Relaxed structures: MnPd6In

One point defect at a time was put into MnPd6In: Mn vacancy; In vacancy; Pd-on-In antisite. The perfect cell has 32 atoms. Its lattice was held, and the atoms relaxed.

MnPd6In (P4/mmm), spin-polarized, relaxed in r2SCAN:
{"group": "P4/mmm", "cell": {"a": 3.944, "c": 7.919}, "sites": [["In", "1b", 0, 0, 0.5], ["Mn", "1a", 0, 0, 0], ["Pd", "1c", 0.5, 0.5, 0], ["Pd", "1d", 0.5, 0.5, 0.5], ["Pd", "4i", 0, 0.5, 0.243]]}

MnPd6In (P4/mmm), spin-polarized, relaxed in r2SCAN+rVV10:
{"group": "P4/mmm", "cell": {"a": 3.927, "c": 7.875}, "sites": [["In", "1b", 0, 0, 0.5], ["Mn", "1a", 0, 0, 0], ["Pd", "1c", 0.5, 0.5, 0], ["Pd", "1d", 0.5, 0.5, 0.5], ["Pd", "4i", 0, 0.5, 0.243]]}

A neutral Mn vacancy in MnPd6In (P4/mmm), 32-atom cell, spin-polarized, relaxed in r2SCAN:
{"group": "I4/mmm", "cell": {"a": 7.888, "c": 15.839}, "sites": [["In", "4d", 0, 0.5, 0.25], ["In", "4e", 0, 0, 0.2499], ["Mn", "2b", 0, 0, 0.5], ["Mn", "4c", 0, 0.5, 0], ["Pd", "8f", 0.25, 0.25, 0.25], ["Pd", "8h", 0.249, 0.249, 0], ["Pd", "16n", 0, 0.249, 0.1209], ["Pd", "16n", 0, 0.2507, 0.379]]}

A neutral Mn vacancy in MnPd6In (P4/mmm), 32-atom cell, spin-polarized, relaxed in PBEsol:
{"group": "I4/mmm", "cell": {"a": 7.836, "c": 15.561}, "sites": [["In", "4d", 0, 0.5, 0.25], ["In", "4e", 0, 0, 0.2494], ["Mn", "2b", 0, 0, 0.5], ["Mn", "4c", 0, 0.5, 0], ["Pd", "8f", 0.25, 0.25, 0.25], ["Pd", "8h", 0.25, 0.25, 0], ["Pd", "16n", 0, 0.2492, 0.1197], ["Pd", "16n", 0, 0.2506, 0.3796]]}

A neutral Mn vacancy in MnPd6In (P4/mmm), 32-atom cell, spin-polarized, relaxed in r2SCAN+rVV10:
{"group": "I4/mmm", "cell": {"a": 7.854, "c": 15.749}, "sites": [["In", "4d", 0, 0.5, 0.25], ["In", "4e", 0, 0, 0.25], ["Mn", "2b", 0, 0, 0.5], ["Mn", "4c", 0, 0.5, 0], ["Pd", "8f", 0.25, 0.25, 0.25], ["Pd", "8h", 0.2488, 0.2488, 0], ["Pd", "16n", 0, 0.2485, 0.1207], ["Pd", "16n", 0, 0.2508, 0.379]]}

A neutral In vacancy in MnPd6In (P4/mmm), 32-atom cell, spin-polarized, relaxed in r2SCAN:
{"group": "I4/mmm", "cell": {"a": 7.888, "c": 15.839}, "sites": [["In", "2b", 0, 0, 0.5], ["In", "4c", 0, 0.5, 0], ["Mn", "4d", 0, 0.5, 0.25], ["Mn", "4e", 0, 0, 0.2508], ["Pd", "8f", 0.25, 0.25, 0.25], ["Pd", "8h", 0.2452, 0.2452, 0], ["Pd", "16n", 0, 0.2468, 0.1279], ["Pd", "16n", 0, 0.2512, 0.3728]]}

A neutral In vacancy in MnPd6In (P4/mmm), 32-atom cell, spin-polarized, relaxed in PBEsol:
{"group": "I4/mmm", "cell": {"a": 7.836, "c": 15.561}, "sites": [["In", "2b", 0, 0, 0.5], ["In", "4c", 0, 0.5, 0], ["Mn", "4d", 0, 0.5, 0.25], ["Mn", "4e", 0, 0, 0.2504], ["Pd", "8f", 0.25, 0.25, 0.25], ["Pd", "8h", 0.245, 0.245, 0], ["Pd", "16n", 0, 0.2462, 0.1284], ["Pd", "16n", 0, 0.2511, 0.3717]]}

A neutral In vacancy in MnPd6In (P4/mmm), 32-atom cell, spin-polarized, relaxed in r2SCAN+rVV10:
{"group": "I4/mmm", "cell": {"a": 7.854, "c": 15.749}, "sites": [["In", "2b", 0, 0, 0.5], ["In", "4c", 0, 0.5, 0], ["Mn", "4d", 0, 0.5, 0.25], ["Mn", "4e", 0, 0, 0.2509], ["Pd", "8f", 0.25, 0.25, 0.25], ["Pd", "8h", 0.2447, 0.2447, 0], ["Pd", "16n", 0, 0.2464, 0.1277], ["Pd", "16n", 0, 0.2513, 0.3729]]}

A neutral Pd-on-In antisite in MnPd6In (P4/mmm), 32-atom cell, spin-polarized, relaxed in r2SCAN:
{"group": "I4/mmm", "cell": {"a": 7.888, "c": 15.839}, "sites": [["In", "2b", 0, 0, 0.5], ["In", "4c", 0, 0.5, 0], ["Mn", "4d", 0, 0.5, 0.25], ["Mn", "4e", 0, 0, 0.2501], ["Pd", "2a", 0, 0, 0], ["Pd", "8f", 0.25, 0.25, 0.25], ["Pd", "8h", 0.2483, 0.2483, 0], ["Pd", "16n", 0, 0.2484, 0.1279], ["Pd", "16n", 0, 0.2507, 0.3719]]}

A neutral Pd-on-In antisite in MnPd6In (P4/mmm), 32-atom cell, spin-polarized, relaxed in PBEsol:
{"group": "I4/mmm", "cell": {"a": 7.836, "c": 15.561}, "sites": [["In", "2b", 0, 0, 0.5], ["In", "4c", 0, 0.5, 0], ["Mn", "4d", 0, 0.5, 0.25], ["Mn", "4e", 0, 0, 0.25], ["Pd", "2a", 0, 0, 0], ["Pd", "8f", 0.25, 0.25, 0.25], ["Pd", "8h", 0.2478, 0.2478, 0], ["Pd", "16n", 0, 0.248, 0.1286], ["Pd", "16n", 0, 0.2507, 0.3709]]}

A neutral Pd-on-In antisite in MnPd6In (P4/mmm), 32-atom cell, spin-polarized, relaxed in r2SCAN+rVV10:
{"group": "I4/mmm", "cell": {"a": 7.854, "c": 15.749}, "sites": [["In", "2b", 0, 0, 0.5], ["In", "4c", 0, 0.5, 0], ["Mn", "4d", 0, 0.5, 0.25], ["Mn", "4e", 0, 0, 0.2501], ["Pd", "2a", 0, 0, 0], ["Pd", "8f", 0.25, 0.25, 0.25], ["Pd", "8h", 0.2482, 0.2482, 0], ["Pd", "16n", 0, 0.2483, 0.1279], ["Pd", "16n", 0, 0.2507, 0.3719]]}
